Relaxed structures: P-3m1 Sb2Te(0001) on F-43m GaSb(111)A

4 cells of Sb2Te(0001) on 4 of GaSb(111)A, with [1-210] along [10-1]; the film is strained by +0.1% and +0.1% in the plane and +0.1% along its normal. The learned potential PET-MAD placed the film on the substrate, for up to three pairs of terminations. DFT then relaxed up to 6 Å on each side of the interface, with the rest of the substrate held and the rest of the film rigid, and the same atoms of each slab alone.

The interface (28 Ga, 52 Sb and 12 Te atoms), relaxed in r2SCAN+rVV10:
92
Lattice="8.6404 0 0 -4.3202 7.4828 0 0 0 53.76" pbc="T T F"
Sb 4.328 2.41 6.715
Sb -2.087 6.268 6.721
Sb 2.109 6.266 6.726
Ga 2.681 4.026 7.943
Ga 5.975 4.029 7.943
Ga 4.331 6.895 7.945
Ga 0.008 7.478 7.918
Sb 0.008 0.006 10.537
Sb -2.148 3.733 10.538
Sb 2.162 3.735 10.539
Sb 0.007 7.478 10.565
Ga 2.177 1.242 11.432
Ga 6.477 1.24 11.432
Ga 0.006 4.994 11.432
Ga 4.328 4.988 11.447
Sb 2.16 1.247 14.09
Sb 6.48 1.247 14.09
Sb 0 4.989 14.09
Sb 4.32 4.989 14.09
Ga 0 2.494 14.971
Ga 4.32 2.494 14.971
Ga -2.16 6.236 14.971
Ga 2.16 6.236 14.971
Sb 0 2.494 17.617
Sb 4.32 2.494 17.617
Sb -2.16 6.236 17.617
Sb 2.16 6.236 17.617
Ga 0 0 18.499
Ga 4.32 0 18.499
Ga -2.16 3.741 18.499
Ga 2.16 3.741 18.499
Sb 0 0 21.145
Sb 4.32 0 21.145
Sb -2.16 3.741 21.145
Sb 2.16 3.741 21.145
Ga 2.16 1.247 22.026
Ga 6.48 1.247 22.026
Ga 0 4.989 22.026
Ga 4.32 4.989 22.026
Sb 2.16 1.247 24.672
Sb 6.48 1.247 24.672
Sb 0 4.989 24.672
Sb 4.32 4.989 24.672
Ga 4.327 2.477 25.494
Ga 0.013 2.49 25.594
Ga -2.167 6.246 25.552
Ga 2.144 6.248 25.557
Sb 4.425 2.36 28.11
Sb -2.295 6.202 28.206
Sb 2.067 6.248 28.218
Sb 0.169 2.464 28.272
Ga -2.069 3.647 28.937
Ga 2.394 3.738 29.031
Ga -0.16 7.417 29.192
Ga 4.197 7.48 29.244
Sb 3.651 4.612 31.257
Sb -2.172 4.472 31.458
Sb 7.538 0.171 31.922
Sb 3.272 0.427 31.953
Sb 0.789 4 32.264
Sb 3.176 2.939 33.516
Sb -3.223 6.725 33.523
Sb -1.355 2.681 33.557
Sb 0.891 6.556 33.624
Sb 0.981 1.513 35.77
Sb -1.14 5.297 35.81
Sb 3.164 5.298 35.84
Sb 5.284 1.581 35.852
Sb 3.147 0.32 37.366
Sb 7.467 0.32 37.366
Sb 0.987 4.062 37.366
Sb 5.307 4.062 37.366
Te -1.173 2.815 39.918
Te 3.147 2.815 39.918
Te -3.333 6.556 39.918
Te 0.987 6.556 39.918
Sb 0.987 1.568 41.609
Sb 5.307 1.568 41.609
Sb -1.173 5.309 41.609
Sb 3.147 5.309 41.609
Te 3.146 0.322 43.526
Te 7.466 0.322 43.526
Te 0.986 4.063 43.526
Te 5.306 4.063 43.526
Sb -1.175 2.821 45.487
Sb 3.145 2.821 45.487
Sb -3.335 6.563 45.487
Sb 0.985 6.563 45.487
Te 0.986 1.569 47.163
Te 5.306 1.569 47.163
Te -1.174 5.31 47.163
Te 3.146 5.31 47.163

The strained slab of P-3m1 Sb2Te(0001) alone (24 Sb and 12 Te atoms), relaxed in r2SCAN+rVV10:
36
Lattice="8.6404 0 0 -4.3202 7.4828 0 0 0 28.8" pbc="T T F"
Sb 3.127 0.28 6.783
Sb 7.447 0.28 6.783
Sb 0.967 4.021 6.783
Sb 5.287 4.021 6.783
Sb -1.191 2.773 8.306
Sb 3.13 2.773 8.306
Sb -3.351 6.514 8.306
Sb 0.969 6.514 8.306
Sb 1.01 1.5 10.649
Sb 5.33 1.5 10.649
Sb -1.151 5.242 10.649
Sb 3.17 5.242 10.649
Sb 3.173 0.251 12.167
Sb 7.493 0.251 12.167
Sb 1.013 3.992 12.167
Sb 5.333 3.992 12.167
Te -1.147 2.745 14.719
Te 3.173 2.745 14.719
Te -3.307 6.487 14.719
Te 1.013 6.487 14.719
Sb 1.013 1.498 16.41
Sb 5.333 1.498 16.41
Sb -1.147 5.239 16.41
Sb 3.173 5.239 16.41
Te 3.172 0.253 18.327
Te 7.492 0.253 18.327
Te 1.012 3.994 18.327
Te 5.332 3.994 18.327
Sb -1.149 2.752 20.288
Sb 3.172 2.752 20.288
Sb -3.309 6.493 20.288
Sb 1.012 6.493 20.288
Te 1.012 1.499 21.964
Te 5.333 1.499 21.964
Te -1.148 5.241 21.964
Te 3.173 5.241 21.964

The interface (28 Ga, 52 Sb and 12 Te atoms), relaxed in r2SCAN+rVV10:
92
Lattice="8.6404 0 0 -4.3202 7.4828 0 0 0 53.76" pbc="T T F"
Sb 4.328 2.41 6.522
Sb -2.087 6.268 6.527
Sb 2.109 6.266 6.532
Ga 2.681 4.026 7.75
Ga 5.975 4.029 7.75
Ga 0.008 7.478 7.724
Ga 4.331 6.895 7.752
Sb 0.008 0.006 10.344
Sb -2.148 3.733 10.345
Sb 2.162 3.735 10.345
Sb 0.007 7.478 10.371
Ga 2.177 1.242 11.239
Ga 6.477 1.24 11.238
Ga 0.006 4.994 11.238
Ga 4.328 4.988 11.254
Sb 2.16 1.247 13.896
Sb 6.48 1.247 13.896
Sb 0 4.989 13.896
Sb 4.32 4.989 13.896
Ga 0 2.494 14.778
Ga 4.32 2.494 14.778
Ga -2.16 6.236 14.778
Ga 2.16 6.236 14.778
Sb 0 2.494 17.423
Sb 4.32 2.494 17.423
Sb -2.16 6.236 17.423
Sb 2.16 6.236 17.423
Ga 0 0 18.305
Ga 4.32 0 18.305
Ga -2.16 3.741 18.305
Ga 2.16 3.741 18.305
Sb 0 0 20.951
Sb 4.32 0 20.951
Sb -2.16 3.741 20.951
Sb 2.16 3.741 20.951
Ga 2.16 1.247 21.833
Ga 6.48 1.247 21.833
Ga 0 4.989 21.833
Ga 4.32 4.989 21.833
Sb 2.16 1.247 24.478
Sb 6.48 1.247 24.478
Sb 0 4.989 24.478
Sb 4.32 4.989 24.478
Ga -0.009 2.502 25.325
Ga 4.325 2.493 25.342
Ga -2.156 6.23 25.348
Ga 2.159 6.232 25.43
Sb -0.287 2.666 27.939
Sb 4.404 2.618 27.992
Sb -2.216 6.08 28.003
Sb 2.175 6.199 28.159
Ga 4.229 0.053 28.355
Ga 0.053 0.166 28.606
Ga 2.035 3.582 28.728
Ga 6.41 3.761 29.657
Te 0.884 0.343 31.183
Sb 2.489 2.646 31.22
Te 5.733 1.684 32.212
Te -0.786 5.431 32.159
Te 3.472 5.419 32.322
Sb 1.298 3.972 33.503
Sb 7.883 0.499 33.743
Sb 3.727 0.366 33.911
Sb 5.737 4.16 34.077
Te 1.381 6.745 35.715
Te -0.821 2.95 35.95
Te 3.541 2.959 35.873
Te -2.915 6.67 35.887
Sb 1.373 1.704 37.815
Sb 5.694 1.704 37.815
Sb -0.787 5.445 37.815
Sb 3.533 5.445 37.815
Te 3.533 0.457 39.506
Te 7.854 0.457 39.506
Te 1.373 4.198 39.506
Te 5.694 4.198 39.506
Sb -0.787 2.951 42.058
Sb 3.533 2.951 42.058
Sb -2.947 6.692 42.058
Sb 1.373 6.692 42.058
Sb 1.374 1.7 43.569
Sb 5.694 1.7 43.569
Sb -0.786 5.441 43.569
Sb 3.534 5.441 43.569
Sb 3.53 0.465 45.867
Sb 7.85 0.465 45.867
Sb 1.369 4.207 45.867
Sb 5.69 4.207 45.867
Sb -0.787 2.956 47.381
Sb 3.533 2.956 47.381
Sb -2.947 6.698 47.381
Sb 1.373 6.698 47.381

The strained slab of P-3m1 Sb2Te(0001) alone (24 Sb and 12 Te atoms), relaxed in r2SCAN+rVV10:
36
Lattice="8.6404 0 0 -4.3202 7.4828 0 0 0 28.8" pbc="T T F"
Te 1.349 1.702 6.81
Te 5.67 1.702 6.81
Te -0.811 5.443 6.81
Te 3.51 5.443 6.81
Sb 3.54 0.437 8.479
Sb 7.861 0.437 8.479
Sb 1.38 4.178 8.479
Sb 5.7 4.178 8.479
Te -0.81 2.947 10.442
Te 3.511 2.947 10.442
Te -2.97 6.688 10.442
Te 1.35 6.688 10.442
Sb 1.365 1.69 12.395
Sb 5.686 1.69 12.395
Sb -0.795 5.431 12.395
Sb 3.525 5.431 12.395
Te 3.525 0.442 14.086
Te 7.846 0.442 14.086
Te 1.365 4.184 14.086
Te 5.686 4.184 14.086
Sb -0.795 2.937 16.638
Sb 3.525 2.937 16.638
Sb -2.955 6.678 16.638
Sb 1.365 6.678 16.638
Sb 1.366 1.685 18.149
Sb 5.686 1.685 18.149
Sb -0.794 5.427 18.149
Sb 3.526 5.427 18.149
Sb 3.521 0.451 20.447
Sb 7.842 0.451 20.447
Sb 1.361 4.192 20.447
Sb 5.682 4.192 20.447
Sb -0.795 2.942 21.962
Sb 3.525 2.942 21.962
Sb -2.955 6.683 21.962
Sb 1.365 6.683 21.962
